Relaxed structures from a DFT study of randomly placed Ru atoms on Si sites in Ru2Si (Pnma); 6.2 per 100 lattice sites, or 19% of the Si sites

They can include metastable forms, forms that only their symmetry keeps from distorting, and reference structures, such as a clean host or a free molecule. Many lattices were held, and may come from another functional. Learned potentials proposed many of the starting structures, and made any amorphous part.

A periodic cell (140 Ru and 52 Si atoms), relaxed in PBEsol with the lattice free:
192
Lattice="-10.362 -4.0118 -7.4145 -10.4451 4.0119 7.5335 0.0414 12.0327 -7.4724" pbc="T T T"
Ru -10.224 7.021 -12.742
Si -11.315 5.01 -11.878
Si -11.419 8.992 -11.891
Ru -13.891 8.998 -11.61
Ru -8.681 9.028 -11.622
Ru -12.087 7.004 -10.674
Ru -6.812 6.963 -10.7
Si -9.324 7.037 -10.408
Ru -9.214 3.014 -10.338
Ru -10.463 9.022 -9.553
Ru -5.302 9.118 -9.565
Ru -10.455 0.945 -9.539
Ru -10.446 5.08 -9.534
Ru -15.753 9.092 -9.451
Ru -7.886 4.887 -9.096
Ru -13.045 5.024 -8.982
Ru -13.064 8.972 -8.985
Ru -7.871 9.057 -9.02
Si -6.724 2.989 -8.164
Si -11.883 7.014 -8.175
Si -6.773 7.045 -8.223
Ru -17.065 11.036 -8.223
Si -11.917 11.02 -8.17
Si -6.747 11.034 -8.172
Si -1.524 11.021 -8.194
Si -11.941 3.007 -8.126
Ru -4.268 11.022 -7.954
Ru -9.418 -0.979 -7.877
Ru -9.504 3.012 -7.901
Ru -14.757 7.014 -7.937
Ru -9.434 7.022 -7.914
Ru -4.318 7.037 -7.878
Ru -14.559 10.981 -7.889
Ru -9.471 11.017 -7.898
Ru -6.093 5.024 -6.996
Ru -11.223 -3.017 -6.927
Ru -11.193 0.986 -6.904
Ru -16.473 5.014 -6.917
Ru -11.24 4.995 -6.906
Ru -16.452 8.996 -6.895
Ru -11.213 9.021 -6.931
Ru -6.084 9.027 -6.92
Si -8.764 1.02 -6.669
Si -14.019 5.029 -6.671
Si -8.796 5.016 -6.689
Si -13.972 8.958 -6.657
Si -8.752 9.027 -6.663
Si -3.617 9.045 -6.681
Si -14.018 1.005 -6.637
Ru -3.651 5.044 -6.57
Si -19.167 9.032 -6.613
Ru -12.859 6.993 -5.892
Ru -2.46 11.01 -5.86
Ru -7.6 -1.092 -5.763
Ru -12.817 -0.919 -5.758
Ru -7.667 3.028 -5.844
Ru -18.054 7.027 -5.793
Ru -7.631 6.996 -5.846
Ru -2.44 7.1 -5.8
Ru -12.815 10.949 -5.804
Ru -7.626 11.163 -5.774
Ru -12.795 2.898 -5.729
Ru -17.982 11.152 -5.72
Ru -4.996 3.129 -5.364
Ru -10.268 -1.065 -5.272
Ru -15.453 2.992 -5.268
Ru -10.253 3.035 -5.258
Ru -5.014 6.9 -5.32
Ru -15.455 6.983 -5.263
Ru -10.221 7.032 -5.325
Ru -10.266 11.004 -5.262
Ru -5.068 10.975 -5.322
Ru -15.368 11.107 -5.334
Ru -6.303 13.033 -4.552
Ru -11.537 0.994 -4.474
Si -6.244 1.061 -4.479
Si -6.228 4.984 -4.46
Si -6.179 9.003 -4.451
Si -11.433 13.012 -4.451
Si -16.644 1.049 -4.426
Si -16.57 4.964 -4.417
Si -11.362 5.086 -4.445
Si -16.526 9.034 -4.428
Si -11.368 8.994 -4.442
Ru -16.704 13.06 -4.445
Ru -8.705 0.994 -4.188
Ru -13.849 5.018 -4.176
Ru -13.873 9.013 -4.161
Ru -3.447 9.008 -4.166
Ru -8.666 9.074 -4.159
Ru -13.999 0.908 -4.117
Ru -19.032 4.955 -4.096
Ru -8.7 4.951 -4.136
Ru -3.399 5.035 -4.129
Ru -19.027 9.085 -4.124
Ru -8.748 13.042 -4.149
Ru -13.873 13.085 -4.065
Ru -12.079 7.044 -3.295
Ru -6.832 7.007 -3.264
Ru -12.157 -1.056 -3.178
Ru -6.908 -0.913 -3.242
Ru -6.904 3.012 -3.214
Ru -1.689 3.046 -3.223
Ru -12.007 3.094 -3.171
Ru -17.234 7.024 -3.218
Ru -1.628 7.044 -3.208
Ru -12.045 10.996 -3.162
Ru -6.899 10.982 -3.204
Ru -17.296 2.997 -3.133
Si -4.164 -0.974 -2.954
Si -4.185 11.032 -2.974
Si -14.646 -1.096 -2.933
Si -9.396 -0.972 -2.919
Si -9.344 2.938 -2.903
Si -4.168 3.045 -2.947
Si -14.504 7.015 -2.9
Ru -9.271 7.022 -2.878
Si -4.09 7.007 -2.913
Si -9.377 11.031 -2.912
Ru -14.505 2.995 -2.838
Ru -14.517 11.055 -2.799
Ru -10.545 0.973 -2.056
Ru -5.286 1.025 -2.144
Ru -5.289 5.018 -2.104
Ru -15.724 5.079 -2.076
Ru -15.725 8.966 -2.07
Ru -5.287 8.99 -2.115
Ru -10.525 13.043 -2.066
Ru -15.784 0.838 -2.029
Ru -10.593 5.078 -2
Ru -10.589 8.966 -1.972
Ru -13.199 1.089 -1.593
Ru -13.196 4.877 -1.579
Ru -18.339 5.138 -1.559
Ru -7.981 5.126 -1.617
Ru -7.963 8.883 -1.605
Ru -13.197 9.188 -1.555
Ru -7.945 12.975 -1.555
Ru -7.896 1.024 -1.537
Ru -2.702 0.998 -1.548
Ru -18.327 1.063 -1.519
Ru -2.677 5.026 -1.516
Ru -13.178 12.917 -1.516
Ru -11.981 7.023 -0.819
Si -6.709 2.993 -0.749
Si -1.551 2.999 -0.718
Si -17.191 3.079 -0.674
Si -6.73 7.004 -0.714
Si -6.833 10.999 -0.712
Si -12.023 2.963 -0.64
Si -11.991 11.057 -0.617
Ru -9.561 3.029 -0.458
Ru -4.253 3.001 -0.458
Ru -14.721 3.06 -0.356
Ru -14.69 7.004 -0.377
Ru -9.53 7.036 -0.38
Ru -4.298 7.023 -0.415
Ru -9.537 11.005 -0.433
Ru -9.469 15.028 -0.404
Ru -11.347 0.985 0.53
Ru -6.027 0.984 0.481
Ru -16.532 1.089 0.544
Ru -11.317 5.006 0.496
Ru -6.126 4.973 0.487
Ru -11.349 9.058 0.55
Ru -16.496 5.018 0.62
Ru -11.259 13.054 0.559
Si -8.894 0.995 0.75
Si -19.219 0.992 0.829
Si -3.602 0.986 0.792
Si -14.034 5.047 0.832
Si -8.828 4.99 0.789
Si -8.809 9.046 0.809
Ru -14.077 1.012 0.95
Ru -7.671 2.863 1.622
Ru -7.701 7.011 1.618
Ru -12.813 6.901 1.746
Ru -12.827 3.182 1.756
Ru -5.12 3.043 2.108
Ru -10.278 2.939 2.196
Ru -15.417 2.982 2.186
Ru -10.276 7.094 2.224
Ru -10.273 11.054 2.193
Ru -11.48 5.014 2.991
Si -11.398 9.083 3.073
Ru -8.74 5.021 3.242
Ru -13.95 5.052 3.359
Ru -7 3.058 4.189
Ru -12.125 2.97 4.331
Si -9.412 6.966 4.55
Si -9.449 3.057 4.572
Ru -10.554 5.034 5.428

A periodic cell (140 Ru and 52 Si atoms), relaxed in PBEsol with the lattice free:
192
Lattice="5.2017 -12.0679 -0.0348 10.4159 8.0507 -0.0461 -0.0726 0.0107 14.911" pbc="T T T"
Ru 4.331 -7.058 0.426
Ru 9.5 -3.004 0.435
Ru 4.171 -2.94 0.444
Ru 14.665 -2.944 0.385
Ru 9.463 4.957 0.382
Ru 9.504 -7.035 0.459
Ru 9.56 0.988 0.468
Ru 4.444 1.016 0.576
Si 6.88 1.016 0.646
Si 12.012 1.044 0.608
Si 6.801 -7.138 0.75
Si 1.556 -3.05 0.722
Si 11.975 -3.007 0.665
Si 6.8 5.061 0.704
Ru 6.664 -3.058 0.789
Si 1.53 1.034 0.772
Ru 13.15 -5.014 1.508
Ru 13.097 -0.967 1.463
Ru 7.904 -9.095 1.576
Ru 2.722 -5.042 1.553
Ru 7.991 -5.032 1.629
Ru 2.704 -0.943 1.612
Ru 7.972 2.954 1.628
Ru 7.996 -1.021 1.825
Ru 5.374 -4.94 2.021
Ru 5.287 -9.062 2.13
Ru 10.533 -5.1 2.095
Ru 5.351 -1.178 2.066
Ru 10.55 -0.974 2.068
Ru 5.315 3.145 2.109
Ru 10.52 3.064 2.064
Ru 10.532 7.104 2.141
Si 4.154 -7.054 2.922
Ru 9.289 -3.05 2.888
Si 14.57 -3.009 2.922
Ru 9.165 1.045 2.935
Si 9.426 5.13 2.878
Si 9.357 -7.049 2.992
Si 4.177 -3.032 2.998
Si 4.059 1.042 2.979
Ru 6.561 1.003 3.02
Ru 12.082 -3.036 3.142
Ru 12.096 1.036 3.123
Ru 6.894 -7.037 3.221
Ru 1.752 -2.978 3.193
Ru 6.956 5.094 3.223
Ru 6.838 -3.171 3.288
Ru 1.674 1.004 3.299
Ru 3.533 -5.062 4.139
Ru 13.862 -0.999 4.067
Ru 8.704 -9.03 4.199
Ru 8.658 -5.085 4.228
Ru 13.855 -4.985 4.151
Ru 3.56 -1.001 4.201
Ru 8.838 3.166 4.17
Si 11.409 -5.015 4.416
Ru 9.008 -1.014 4.356
Si 11.492 -1.013 4.376
Si 11.498 3.083 4.353
Si 6.271 -9.047 4.465
Si 6.179 -5.127 4.502
Si 1.102 -0.992 4.505
Ru 6.429 -1.034 4.473
Ru 6.351 3.044 4.488
Ru 10.331 1.119 5.209
Ru 10.321 5.104 5.219
Ru 10.291 -6.994 5.321
Ru 10.271 -3.126 5.3
Ru 5.102 -3.035 5.338
Ru 5.052 0.993 5.305
Ru 5.028 -10.93 5.375
Ru 5.038 -7.18 5.356
Ru 7.61 1.043 5.526
Ru 12.858 -3.062 5.748
Ru 12.88 1.084 5.737
Ru 2.492 -2.991 5.824
Ru 7.651 4.96 5.785
Ru 7.689 -7.073 5.889
Ru 7.629 -2.945 5.856
Ru 2.48 1.017 5.872
Ru 14.087 -0.994 6.531
Si 14.029 -5.039 6.605
Si 8.86 -9.06 6.71
Si 3.595 -4.978 6.665
Si 8.806 -5.044 6.715
Si 3.613 -0.998 6.699
Si 8.806 3.035 6.662
Si 8.721 -1.001 6.757
Ru 11.212 -0.988 6.8
Ru 11.268 3.054 6.839
Ru 6.05 -5.028 6.948
Ru 0.858 -0.969 6.945
Ru 6.074 -0.971 6.941
Ru 6.096 -9.059 7.007
Ru 11.286 -5.029 6.962
Ru 6.106 2.973 6.974
Ru 14.678 -3.059 7.849
Ru 9.446 1.031 7.766
Ru 9.536 5.046 7.841
Ru 4.295 -6.986 7.874
Ru 9.526 -7.034 7.944
Ru 4.282 -3.002 7.949
Ru 9.516 -3.021 7.888
Ru 4.276 0.992 7.978
Si 11.99 -2.951 8.057
Si 11.913 0.99 8.051
Si 6.77 4.995 8.143
Si 6.759 -7.013 8.206
Si 1.576 -2.992 8.153
Si 6.708 -3.006 8.197
Si 1.59 0.998 8.222
Si 6.715 1.008 8.198
Ru 13.081 -0.965 8.937
Ru 7.872 -9.021 9.042
Ru 13.147 -5.129 8.979
Ru 2.655 -5.042 8.954
Ru 7.865 -5 9.024
Ru 2.678 -1.009 9.042
Ru 7.901 -0.887 9.094
Ru 7.953 2.976 9.115
Ru 10.524 3.051 9.442
Ru 10.494 -5.024 9.526
Ru 10.478 -1.074 9.465
Ru 10.515 7.1 9.531
Ru 5.259 -8.985 9.596
Ru 5.237 -5.025 9.582
Ru 5.265 -1.02 9.615
Ru 5.242 3.002 9.625
Ru 9.273 1.004 10.249
Si 14.596 -2.921 10.342
Ru 9.207 5.057 10.287
Si 4.067 -7.018 10.391
Si 9.287 -7.013 10.42
Si 9.332 -3.073 10.375
Si 4.098 -3.038 10.399
Si 4.107 1.015 10.427
Ru 12.085 -2.975 10.581
Ru 12.02 1.005 10.567
Ru 6.734 4.956 10.631
Ru 6.863 -7.02 10.701
Ru 1.585 -3.064 10.683
Ru 6.875 -3.001 10.694
Ru 6.831 1.01 10.712
Ru 1.64 1.101 10.751
Ru 13.916 -4.888 11.494
Ru 3.337 -5.017 11.584
Ru 8.645 -1.047 11.601
Ru 13.8 -0.98 11.591
Ru 8.63 3.037 11.645
Ru 8.631 -9.057 11.676
Ru 8.65 -5.02 11.652
Ru 3.515 -1.023 11.653
Si 11.319 -0.964 11.797
Si 11.298 2.984 11.828
Si 6.178 -8.99 11.931
Si 6.181 -5.011 11.884
Ru 11.463 -5.022 11.945
Si 6.183 -1.017 11.946
Ru 1.072 -0.976 11.979
Si 6.124 2.989 11.957
Ru 10.196 -2.951 12.707
Ru 10.198 1 12.695
Ru 10.2 -7.071 12.759
Ru 4.965 -6.924 12.77
Ru 4.955 -3.138 12.816
Ru 5.03 0.999 12.783
Ru 10.141 5.107 12.78
Ru 4.936 -11.097 12.851
Ru 12.73 -3.01 13.148
Ru 2.348 -2.846 13.234
Ru 12.808 0.998 13.188
Ru 7.532 5.086 13.186
Ru 7.63 -7.086 13.303
Ru 7.595 -2.985 13.296
Ru 2.382 0.94 13.294
Ru 7.643 0.968 13.305
Ru 3.647 -5.018 14.039
Ru 14.033 -4.998 13.989
Si 8.773 -5.002 14.118
Si 13.938 -0.962 14.064
Si 8.743 2.962 14.131
Si 8.791 -9.089 14.185
Si 8.718 -1.006 14.194
Si 3.574 -0.906 14.184
Ru 11.202 -0.992 14.303
Ru 11.233 3.056 14.289
Ru 5.973 -9.062 14.36
Ru 6.138 -5.135 14.429
Ru 11.215 -5.004 14.396
Ru 6.028 -0.984 14.448
Ru 6.061 3.062 14.435
Ru 0.827 -1.005 14.494

A periodic cell (140 Ru and 52 Si atoms), relaxed in PBEsol with the lattice free:
192
Lattice="-10.3989 -8.0205 -0.0506 -10.4175 8.0449 -0.0508 -0.0711 0.0001 -14.9297" pbc="T T T"
Ru -11.411 -2.978 -14.577
Ru -16.6 1.014 -14.574
Ru -11.291 -7.016 -14.458
Ru -16.578 -2.973 -14.521
Ru -11.378 1.021 -14.455
Ru -6.158 1.003 -14.511
Ru -11.413 5.039 -14.503
Ru -6.172 -3.015 -14.438
Si -14.104 -3.03 -14.296
Si -19.28 1.03 -14.302
Si -3.698 1.01 -14.254
Si -8.922 1.008 -14.225
Si -14.15 5.075 -14.209
Ru -8.955 -2.98 -14.125
Ru -14.163 1.021 -14.148
Ru -8.963 5.013 -14.103
Ru -12.962 -5.026 -13.469
Ru -7.699 -5.115 -13.353
Ru -12.947 -1.058 -13.406
Ru -2.575 -0.99 -13.392
Ru -7.75 2.932 -13.352
Ru -12.96 3.101 -13.354
Ru -18.107 -0.855 -13.318
Ru -7.75 -0.925 -13.332
Ru -10.309 -4.839 -12.963
Ru -15.496 -0.896 -12.967
Ru -15.527 2.952 -12.956
Ru -10.316 -1.107 -12.921
Ru -10.304 3.159 -12.893
Ru -10.315 6.924 -12.909
Ru -5.169 -0.974 -12.821
Ru -5.159 2.955 -12.85
Si -16.666 -3.093 -12.094
Si -11.552 -7.034 -12.03
Si -11.517 -3.001 -12.016
Si -6.326 -2.963 -11.996
Ru -16.868 1.023 -12.035
Si -11.531 1.03 -12.008
Si -11.541 5.05 -11.991
Si -6.289 1.005 -11.945
Ru -13.968 -3.002 -11.828
Ru -19.421 1.14 -11.803
Ru -13.981 1.025 -11.676
Ru -8.763 1.007 -11.723
Ru -3.569 0.992 -11.75
Ru -14.026 5.035 -11.714
Ru -8.789 -2.96 -11.64
Ru -8.714 4.955 -11.635
Ru -12.169 -5.019 -10.847
Ru -7.001 -4.931 -10.771
Ru -17.187 -1.122 -10.808
Ru -12.13 -0.999 -10.8
Ru -1.76 -1.009 -10.788
Ru -12.159 3.05 -10.777
Ru -6.972 -1.003 -10.706
Ru -6.996 2.998 -10.72
Si -14.587 -1.004 -10.545
Si -9.448 -0.966 -10.476
Si -4.233 -0.993 -10.465
Si -14.666 3.017 -10.53
Si -9.459 2.985 -10.475
Si -4.219 3.007 -10.51
Ru -9.299 7.025 -10.459
Si -9.465 -4.957 -10.442
Ru -15.765 -3.064 -9.727
Ru -10.573 1.024 -9.655
Ru -10.673 -7.019 -9.553
Ru -10.657 -3.082 -9.58
Ru -5.451 -3.106 -9.556
Ru -5.362 1.019 -9.633
Ru -15.825 1.092 -9.625
Ru -10.638 5.093 -9.59
Ru -18.41 0.88 -9.286
Ru -13.195 -2.947 -9.17
Ru -2.805 1.011 -9.157
Ru -8.008 -2.931 -9.074
Ru -13.147 1.028 -9.111
Ru -7.948 1.026 -9.081
Ru -13.225 4.962 -9.127
Ru -8.032 5.109 -9.094
Ru -11.92 -4.991 -8.373
Ru -6.71 -4.993 -8.315
Si -17.222 -1.014 -8.283
Ru -1.556 -1.012 -8.327
Si -12.073 -0.931 -8.301
Si -11.994 2.989 -8.264
Si -6.779 2.997 -8.253
Si -6.844 -0.931 -8.234
Ru -14.774 -0.99 -8.078
Ru -9.436 -5.119 -7.973
Ru -4.327 -0.955 -7.952
Ru -9.601 -0.946 -7.965
Ru -14.664 2.921 -7.968
Ru -9.538 3.035 -7.997
Ru -4.293 2.99 -7.989
Ru -9.522 7.056 -7.931
Ru -16.494 -3.032 -7.142
Ru -11.45 -2.91 -7.05
Ru -16.568 0.978 -7.076
Ru -11.358 4.98 -7.075
Ru -11.311 -7.022 -6.989
Ru -6.241 -2.9 -7.014
Ru -11.315 1.024 -6.988
Ru -6.074 1.022 -6.992
Si -14.082 -3.012 -6.806
Si -19.18 1 -6.813
Si -14.067 0.952 -6.772
Si -8.851 1.046 -6.763
Si -3.575 1.018 -6.769
Ru -9.011 -2.992 -6.683
Ru -14.203 5.025 -6.716
Si -8.913 5.006 -6.698
Ru -12.88 -5.015 -5.935
Ru -7.671 -5.024 -5.888
Ru -18.071 -1.123 -5.882
Ru -12.944 -0.984 -5.939
Ru -7.719 -0.93 -5.871
Ru -2.417 -1.057 -5.794
Ru -12.848 3.097 -5.812
Ru -7.667 3.12 -5.836
Ru -10.244 -4.88 -5.411
Ru -10.281 -1.065 -5.393
Ru -5.031 -1.078 -5.382
Ru -15.509 -0.927 -5.427
Ru -10.292 2.92 -5.368
Ru -5.088 2.956 -5.387
Ru -15.454 3.128 -5.438
Ru -10.269 7.105 -5.327
Ru -16.722 -3.005 -4.677
Si -16.646 1.04 -4.565
Ru -11.512 5.024 -4.626
Si -11.404 -6.977 -4.504
Si -11.475 -2.99 -4.531
Si -6.214 -2.993 -4.48
Si -11.466 0.98 -4.495
Si -6.208 0.994 -4.491
Ru -19.096 1.039 -4.351
Ru -13.942 -3.003 -4.322
Ru -8.625 -2.992 -4.255
Ru -13.912 1.044 -4.297
Ru -8.674 1.022 -4.256
Ru -3.477 1.006 -4.263
Ru -13.932 5.036 -4.225
Ru -8.769 5.023 -4.188
Ru -12.144 -4.997 -3.342
Ru -6.88 -5.022 -3.277
Ru -17.354 -0.964 -3.334
Ru -12.175 -1.003 -3.323
Ru -6.888 -0.968 -3.268
Ru -12.129 2.996 -3.269
Ru -6.966 2.983 -3.3
Ru -1.708 -0.963 -3.246
Si -14.627 -1.024 -3.096
Si -9.34 -4.991 -3.039
Si -9.348 -1.001 -3.031
Si -4.179 -0.967 -2.982
Si -14.63 3.023 -3.032
Si -9.46 3.027 -3.01
Si -4.195 3.041 -3.037
Si -9.424 7.04 -2.991
Ru -15.719 0.99 -2.261
Ru -10.468 -6.983 -2.214
Ru -15.761 -3.013 -2.229
Ru -10.514 -2.998 -2.238
Ru -5.311 -2.981 -2.154
Ru -10.501 0.984 -2.213
Ru -5.286 1.042 -2.159
Ru -10.579 5.039 -2.162
Ru -13.119 -3.005 -1.689
Ru -13.141 1.011 -1.671
Ru -18.296 1.054 -1.695
Ru -7.924 -2.985 -1.623
Ru -7.896 0.998 -1.615
Ru -2.674 1.027 -1.601
Ru -7.967 5.017 -1.607
Ru -13.137 5.054 -1.585
Si -11.949 -5.023 -0.847
Si -6.781 -4.966 -0.791
Si -17.244 -1.02 -0.825
Si -6.813 -1.028 -0.751
Si -1.557 -0.963 -0.758
Si -12.018 -0.941 -0.832
Si -12.049 2.983 -0.769
Si -6.824 3.05 -0.767
Ru -14.731 -1.031 -0.578
Ru -9.506 -5.02 -0.526
Ru -9.541 -0.961 -0.512
Ru -4.361 -0.997 -0.512
Ru -9.546 2.99 -0.505
Ru -4.373 3.026 -0.532
Ru -14.716 3.078 -0.549
Ru -9.496 7.066 -0.499

A periodic cell (128 Ru and 64 Si atoms), relaxed in PBEsol with the lattice free:
192
Lattice="-10.4594 -3.999 -7.3807 -10.4573 3.999 7.3777 -0.001 11.9968 -7.379" pbc="T T T"
Ru -10.385 6.997 -12.647
Si -11.499 4.998 -11.791
Si -11.499 8.997 -11.792
Ru -13.952 8.998 -11.551
Ru -8.723 8.998 -11.551
Ru -12.196 6.999 -10.59
Ru -6.968 6.999 -10.589
Si -9.421 2.999 -10.349
Si -9.421 6.998 -10.35
Ru -10.535 0.999 -9.494
Ru -10.535 4.999 -9.494
Ru -15.764 8.997 -9.495
Ru -10.535 8.998 -9.494
Ru -5.306 8.997 -9.493
Ru -13.15 4.999 -8.956
Ru -7.92 4.998 -8.956
Ru -13.15 8.997 -8.956
Ru -7.92 8.998 -8.956
Si -12.034 2.999 -8.103
Si -6.804 2.999 -8.103
Si -12.033 6.998 -8.103
Si -6.804 6.998 -8.103
Si -17.263 10.997 -8.104
Si -12.033 10.997 -8.103
Si -6.804 10.997 -8.102
Si -1.575 10.997 -8.102
Ru -9.581 -0.999 -7.861
Ru -9.58 2.999 -7.861
Ru -14.809 6.999 -7.861
Ru -9.58 6.999 -7.861
Ru -4.351 6.999 -7.86
Ru -14.809 10.997 -7.862
Ru -9.58 10.996 -7.86
Ru -4.351 10.997 -7.86
Ru -11.339 -2.999 -6.901
Ru -11.339 0.999 -6.9
Ru -16.568 4.999 -6.902
Ru -11.338 4.999 -6.9
Ru -6.11 4.999 -6.9
Ru -16.568 8.997 -6.9
Ru -11.338 8.997 -6.901
Ru -6.11 8.997 -6.899
Si -14.115 0.999 -6.658
Si -8.886 1 -6.658
Si -14.115 4.998 -6.658
Si -8.885 4.999 -6.658
Si -19.344 8.997 -6.659
Si -14.115 8.997 -6.659
Si -8.885 8.997 -6.658
Si -3.656 8.997 -6.657
Ru -12.998 -1 -5.805
Ru -7.769 -1 -5.805
Ru -12.999 2.999 -5.806
Ru -7.769 2.998 -5.805
Ru -18.227 6.997 -5.806
Ru -12.998 6.998 -5.805
Ru -7.769 6.997 -5.805
Ru -2.54 6.998 -5.804
Ru -18.228 10.997 -5.806
Ru -12.998 10.996 -5.806
Ru -7.769 10.997 -5.805
Ru -2.54 10.996 -5.804
Ru -10.384 -1 -5.267
Ru -15.613 2.998 -5.269
Ru -10.384 2.999 -5.268
Ru -5.155 2.999 -5.267
Ru -15.613 6.998 -5.268
Ru -10.384 6.999 -5.267
Ru -5.155 6.998 -5.267
Ru -15.613 10.997 -5.268
Ru -10.384 10.996 -5.268
Ru -5.155 10.997 -5.267
Si -16.727 1 -4.413
Si -11.498 1 -4.412
Si -6.269 1 -4.411
Si -16.727 4.998 -4.413
Si -11.498 4.999 -4.413
Si -6.269 4.998 -4.412
Si -16.727 8.997 -4.412
Si -11.498 8.997 -4.412
Si -6.269 8.998 -4.411
Si -16.727 12.997 -4.413
Si -11.498 12.996 -4.412
Si -6.269 12.997 -4.412
Ru -13.95 0.999 -4.172
Ru -8.723 0.999 -4.172
Ru -19.18 4.999 -4.173
Ru -13.952 4.999 -4.172
Ru -8.722 4.999 -4.171
Ru -3.493 4.999 -4.171
Ru -19.179 8.997 -4.173
Ru -13.952 8.997 -4.172
Ru -8.721 8.997 -4.172
Ru -3.494 8.997 -4.171
Ru -13.951 12.997 -4.172
Ru -8.722 12.997 -4.171
Ru -12.195 -1 -3.211
Ru -6.967 -1 -3.21
Ru -17.424 3 -3.211
Ru -12.197 3 -3.21
Ru -6.966 3 -3.21
Ru -1.738 3 -3.209
Ru -17.425 6.998 -3.211
Ru -12.196 6.998 -3.211
Ru -6.966 6.998 -3.21
Ru -1.737 6.998 -3.209
Ru -12.195 10.998 -3.21
Ru -6.967 10.998 -3.21
Si -14.649 -1 -2.97
Si -9.42 -0.999 -2.97
Si -4.191 -1 -2.969
Si -14.649 2.999 -2.971
Si -9.419 2.999 -2.97
Si -4.191 2.999 -2.969
Si -14.649 6.998 -2.97
Si -9.42 6.998 -2.97
Si -4.19 6.998 -2.969
Si -14.648 10.997 -2.971
Si -9.42 10.997 -2.97
Si -4.19 10.997 -2.969
Ru -15.763 1 -2.115
Ru -10.533 1.001 -2.114
Ru -5.304 1 -2.114
Ru -15.763 4.999 -2.116
Ru -10.534 4.998 -2.115
Ru -5.305 4.999 -2.114
Ru -15.762 8.999 -2.115
Ru -10.534 8.998 -2.115
Ru -5.304 8.999 -2.114
Ru -10.534 12.997 -2.115
Ru -18.378 1.001 -1.578
Ru -13.148 0.999 -1.577
Ru -7.919 1.001 -1.576
Ru -2.69 0.999 -1.576
Ru -18.378 4.999 -1.578
Ru -13.149 4.999 -1.578
Ru -7.92 4.999 -1.577
Ru -2.69 4.999 -1.576
Ru -13.149 8.998 -1.577
Ru -7.919 8.997 -1.577
Ru -13.149 12.996 -1.577
Ru -7.919 12.997 -1.577
Si -17.261 2.999 -0.725
Si -12.033 3 -0.724
Si -6.803 2.999 -0.723
Si -1.574 3 -0.723
Si -12.032 6.998 -0.724
Si -6.803 6.998 -0.724
Si -12.032 10.997 -0.724
Si -6.803 10.997 -0.724
Ru -14.808 3 -0.483
Ru -9.579 3 -0.481
Ru -4.349 3 -0.482
Ru -14.808 6.997 -0.482
Ru -9.579 6.998 -0.482
Ru -4.35 6.998 -0.48
Ru -9.578 10.998 -0.482
Ru -9.579 14.995 -0.481
Ru -16.567 1 0.478
Ru -11.338 1 0.478
Ru -6.108 1 0.48
Ru -16.566 4.998 0.478
Ru -11.338 4.998 0.479
Ru -6.108 4.998 0.479
Ru -11.337 8.998 0.479
Ru -11.337 12.996 0.479
Si -19.343 1 0.72
Si -14.113 1 0.72
Si -8.885 1 0.721
Si -3.655 1 0.722
Si -14.113 4.999 0.721
Si -8.884 4.999 0.721
Si -14.114 8.998 0.721
Si -8.884 8.998 0.721
Ru -12.997 2.999 1.574
Ru -7.768 2.999 1.574
Ru -12.997 6.998 1.574
Ru -7.768 6.997 1.574
Ru -15.612 3 2.111
Ru -10.383 2.999 2.112
Ru -5.153 3 2.113
Ru -10.383 6.998 2.112
Ru -10.382 10.998 2.112
Si -11.497 4.999 2.967
Si -11.497 8.998 2.967
Ru -13.949 4.998 3.207
Ru -8.722 4.998 3.207
Ru -12.194 2.999 4.168
Ru -6.966 2.999 4.169
Si -9.419 3 4.409
Si -9.418 6.999 4.409
Ru -10.532 5 5.265
